Relaxed surfaces of Na2MgSnSe4 (I-42m)

Miller indices refer to the conventional cell with roughly a = 7.7 Å, c = 6.7 Å. A slab's termination, or an adsorbate's site, needn't be the most stable one. Unless it was free, the lattice is the bulk crystal's, which may come from another functional.

A (100) slab (3 Mg, 6 Na, 12 Se and 3 Sn atoms), relaxed in PBEsol:
24
Lattice="6.6937 0 0 0 7.6002 0 0 0 25.2084" pbc="T T F"
Se 1.728 1.524 7.353
Se 4.966 6.077 7.353
Mg 0 0 8.603
Sn 3.347 0 8.572
Na 3.347 3.8 8.917
Na 0 3.8 8.996
Se 4.958 1.42 9.984
Se 1.736 6.18 9.984
Se 1.619 2.364 11.256
Se 5.075 5.237 11.256
Na 0 0 12.604
Na 3.347 0 12.604
Sn 0 3.8 12.604
Mg 3.347 3.8 12.604
Se 5.075 2.364 13.952
Se 1.619 5.237 13.952
Se 1.736 1.42 15.224
Se 4.958 6.18 15.224
Na 0 3.8 16.213
Na 3.347 3.8 16.291
Mg 0 0 16.605
Sn 3.347 0 16.636
Se 4.966 1.524 17.855
Se 1.728 6.077 17.855

A (110) slab (6 Mg, 12 Na, 24 Se and 6 Sn atoms), relaxed in PBEsol:
48
Lattice="6.6937 0 0 0 10.7482 0 0 0 30.9424" pbc="T T F"
Se 1.341 0 8.046
Na 6.685 2.712 7.957
Na 6.685 8.036 7.957
Se 5.288 5.374 8.074
Mg 3.198 0 9.934
Sn 3.516 5.374 9.921
Se 4.969 1.936 10.134
Se 1.861 3.433 10.061
Se 1.861 7.315 10.061
Se 4.969 8.812 10.134
Sn 6.6 0 10.163
Mg 0.138 5.374 10.251
Se 1.62 0 12.035
Se 4.957 5.374 12.033
Na 3.34 2.694 12.745
Na 3.34 8.054 12.745
Na 6.673 2.661 12.825
Na 6.673 8.087 12.825
Se 4.952 0 13.504
Se 1.595 5.374 13.495
Sn 3.341 0 15.471
Mg 6.682 0 15.471
Se 1.724 1.969 15.471
Se 5.06 3.409 15.471
Mg 3.325 5.374 15.471
Sn 6.681 5.374 15.471
Se 5.06 7.339 15.471
Se 1.724 8.779 15.471
Se 4.952 0 17.438
Se 1.595 5.374 17.447
Na 6.673 2.661 18.118
Na 6.673 8.087 18.118
Na 3.34 2.694 18.197
Na 3.34 8.054 18.197
Se 1.62 0 18.907
Se 4.957 5.374 18.91
Mg 0.138 5.374 20.691
Sn 6.6 0 20.779
Se 4.969 1.936 20.809
Se 4.969 8.812 20.809
Se 1.861 3.433 20.881
Se 1.861 7.315 20.881
Mg 3.198 0 21.009
Sn 3.516 5.374 21.022
Se 1.341 0 22.896
Se 5.288 5.374 22.869
Na 6.685 2.712 22.986
Na 6.685 8.036 22.986

A (101) slab (6 Mg, 12 Na, 24 Se and 6 Sn atoms), relaxed in PBEsol with the first 24 atoms held:
48
Lattice="7.6002 0 0 0 10.1276 0 0 0 29.8897" pbc="T T F"
Se 5.194 2.832 12.054
Se 1.394 7.895 12.054
Na 0 0.64 12.433
Mg 3.8 0.64 12.433
Mg 0 5.703 12.433
Na 3.8 5.703 12.433
Se 1.394 3.511 12.813
Se 5.194 8.575 12.813
Se 2.406 0.54 14.656
Se 6.206 5.604 14.656
Sn 0 3.491 14.945
Na 3.8 3.491 14.945
Na 0 8.555 14.945
Sn 3.8 8.555 14.945
Se 6.206 1.379 15.234
Se 2.406 6.443 15.234
Se 1.394 3.471 17.077
Se 5.194 8.535 17.077
Mg 0 1.279 17.456
Na 3.8 1.279 17.456
Na 0 6.343 17.456
Mg 3.8 6.343 17.456
Se 5.194 4.151 17.836
Se 1.394 9.215 17.836
Na 4.025 0.211 7.679
Se 4.889 3.163 7.75
Se 2.461 7.72 7.899
Mg 3.977 5.586 8.401
Se 6.572 9.964 9.261
Na 7.333 2.981 9.6
Sn 0.455 7.955 9.641
Se 6.305 5.997 9.938
Sn 3.727 2.808 9.987
Se 2.175 4.776 9.983
Se 2.465 0.643 10.212
Na 4.251 8.339 10.174
Se 6.265 1.276 19.678
Na 0.451 3.708 19.716
Se 5.975 7.27 19.906
Sn 7.527 9.238 19.903
Se 2.505 6.05 19.952
Sn 4.255 4.091 20.248
Na 3.533 9.065 20.29
Se 2.772 2.083 20.629
Mg 0.177 6.46 21.489
Se 6.261 4.327 21.99
Se 1.089 8.884 22.14
Na 0.225 1.708 22.211

A (112) slab (4 Mg, 8 Na, 16 Se and 4 Sn atoms), relaxed in PBEsol with the first 12 atoms held:
32
Lattice="6.3311 0 0 0 10.7482 0 0 0 26.235" pbc="T T F"
Se 4.551 5.374 11.395
Mg 0.746 0 11.723
Sn 0.746 5.374 11.723
Se 3.336 0 12.152
Na 4.796 2.687 13.143
Se 1.599 3.403 13.092
Se 1.599 7.346 13.092
Na 4.796 8.061 13.143
Se 6.32 0 14.236
Sn 2.515 0 14.564
Mg 2.515 5.374 14.564
Se 5.105 5.374 14.993
Se 5.398 2.592 7.111
Na 2.09 2.533 7.16
Se 2.638 0.193 8.684
Sn 5.094 0.611 8.83
Mg 5.656 4.184 9.184
Se 1.678 5.233 9.312
Se 6.077 9.181 9.807
Na 2.839 8.249 10.029
Na 2.703 2.578 10.551
Se 5.996 2.091 10.711
Se 3.295 8.64 15.754
Na 0.547 3.054 15.943
Na 0.329 7.644 15.966
Se 3.448 1.848 16.064
Mg 4.858 10.477 16.581
Se 1.84 5.372 17.063
Sn 4.456 5.056 17.525
Se 6.262 9.392 18.364
Na 2.314 7.807 18.615
Se 5.139 7.322 18.948

A (102) slab (7 Mg, 14 Na, 28 Se and 7 Sn atoms), relaxed in PBEsol with the first 22 atoms held:
56
Lattice="7.6002 0 0 0 16.6089 0 0 0 25.8381" pbc="T T F"
Se 5.194 0.154 10.881
Sn 0 5.607 11.388
Na 3.8 5.607 11.388
Mg 0 13.911 11.388
Na 3.8 13.911 11.388
Se 5.194 11.059 11.894
Se 2.406 2.706 12.005
Se 6.206 3.681 12.302
Se 1.394 11.937 12.412
Na 0 0.78 12.919
Sn 3.8 0.78 12.919
Na 0 9.085 12.919
Mg 3.8 9.085 12.919
Se 1.394 6.232 13.426
Se 6.206 14.488 13.536
Se 2.406 15.463 13.834
Se 5.194 7.11 13.944
Mg 0 4.258 14.451
Na 3.8 4.258 14.451
Sn 0 12.562 14.451
Na 3.8 12.562 14.451
Se 5.194 1.406 14.957
Se 5.903 0.377 7.096
Se 5.046 8.947 7.799
Na 6.775 3.065 7.852
Na 3.55 14.591 8.191
Na 2.784 7.092 8.337
Se 4.415 4.516 8.641
Mg 5.985 6.602 8.711
Sn 6.936 15.639 8.827
Se 0.68 5.265 8.927
Se 2.297 12.092 8.964
Se 6.039 13.358 9.353
Sn 3.884 10.286 9.739
Na 7.579 10.386 9.732
Se 1.408 15.873 10.201
Mg 4.497 2.693 10.395
Se 2.317 8.528 10.827
Se 6.063 7.583 11.025
Se 6.063 10.586 14.813
Se 2.317 9.641 15.011
Mg 4.497 15.476 15.443
Se 1.408 2.296 15.637
Na 7.579 7.783 16.107
Sn 3.884 7.883 16.099
Se 6.039 4.811 16.485
Se 2.297 6.078 16.874
Se 0.68 12.904 16.911
Sn 6.936 2.531 17.011
Mg 5.985 11.567 17.127
Se 4.415 13.653 17.197
Na 2.784 11.077 17.501
Na 3.55 3.578 17.647
Se 5.046 9.222 18.039
Na 6.775 15.104 17.986
Se 5.903 1.183 18.742

A (103) slab (10 Mg, 20 Na, 40 Se and 10 Sn atoms), relaxed in PBEsol with the first 24 atoms held:
80
Lattice="7.6002 0 0 0 23.7627 0 0 0 25.5244" pbc="T T F"
Se 5.194 11.822 11.491
Se 1.394 23.703 11.491
Sn 0 6.35 11.692
Na 3.8 6.35 11.692
Na 0 18.231 11.692
Sn 3.8 18.231 11.692
Se 5.194 0.877 11.892
Se 1.394 12.759 11.892
Se 2.406 3.553 12.677
Se 6.206 15.434 12.677
Se 6.206 4.558 12.847
Na 0 9.996 12.762
Mg 3.8 9.996 12.762
Se 2.406 16.439 12.847
Mg 0 21.877 12.762
Na 3.8 21.877 12.762
Se 1.394 7.233 13.632
Se 5.194 19.114 13.632
Na 0 1.761 13.833
Sn 3.8 1.761 13.833
Sn 0 13.642 13.833
Na 3.8 13.642 13.833
Se 5.194 8.17 14.033
Se 1.394 20.051 14.033
Sn 4.643 2.567 7.369
Se 1.445 21.214 7.628
Se 6.38 9.956 7.779
Se 6.559 0.664 7.891
Na 0.381 3.61 7.911
Se 3.412 12.809 7.868
Se 7.333 15.063 8.482
Na 6.771 19.382 8.483
Se 2.504 1.79 8.647
Na 4.588 7.331 8.604
Na 0.761 12.195 8.717
Mg 2.536 19.097 8.732
Se 5.356 4.39 9.195
Mg 0.385 8.503 9.242
Sn 4.451 11.031 9.213
Se 0.836 17.058 9.292
Na 3.956 23.055 9.318
Se 4.626 17.622 9.361
Sn 0.224 22.725 9.397
Se 1.385 5.956 9.572
Na 4.66 14.621 9.809
Se 2.715 9.286 10.214
Mg 3.831 2.802 10.602
Se 6.112 21.207 10.629
Na 7.418 2.489 10.738
Se 6.078 8.182 10.923
Mg 0.575 15.028 10.958
Se 2.178 20.061 11.034
Se 2.178 23.693 14.49
Mg 0.575 4.963 14.566
Se 6.078 11.81 14.602
Na 7.418 17.502 14.786
Mg 3.831 17.19 14.922
Se 6.112 22.547 14.895
Se 2.715 10.706 15.311
Na 4.66 5.37 15.716
Se 1.385 14.036 15.953
Sn 0.224 21.03 16.127
Se 4.626 2.369 16.163
Se 0.836 2.934 16.233
Na 3.956 20.699 16.206
Sn 4.451 8.96 16.312
Mg 0.385 11.489 16.283
Se 5.356 15.601 16.33
Mg 2.536 0.895 16.793
Na 0.761 7.797 16.807
Na 4.588 12.66 16.92
Se 2.504 18.202 16.877
Na 6.771 0.609 17.042
Se 7.333 4.929 17.042
Na 0.381 16.382 17.613
Se 6.559 19.328 17.634
Se 3.412 7.182 17.657
Se 6.38 10.036 17.746
Se 1.445 22.54 17.896
Sn 4.643 17.425 18.155
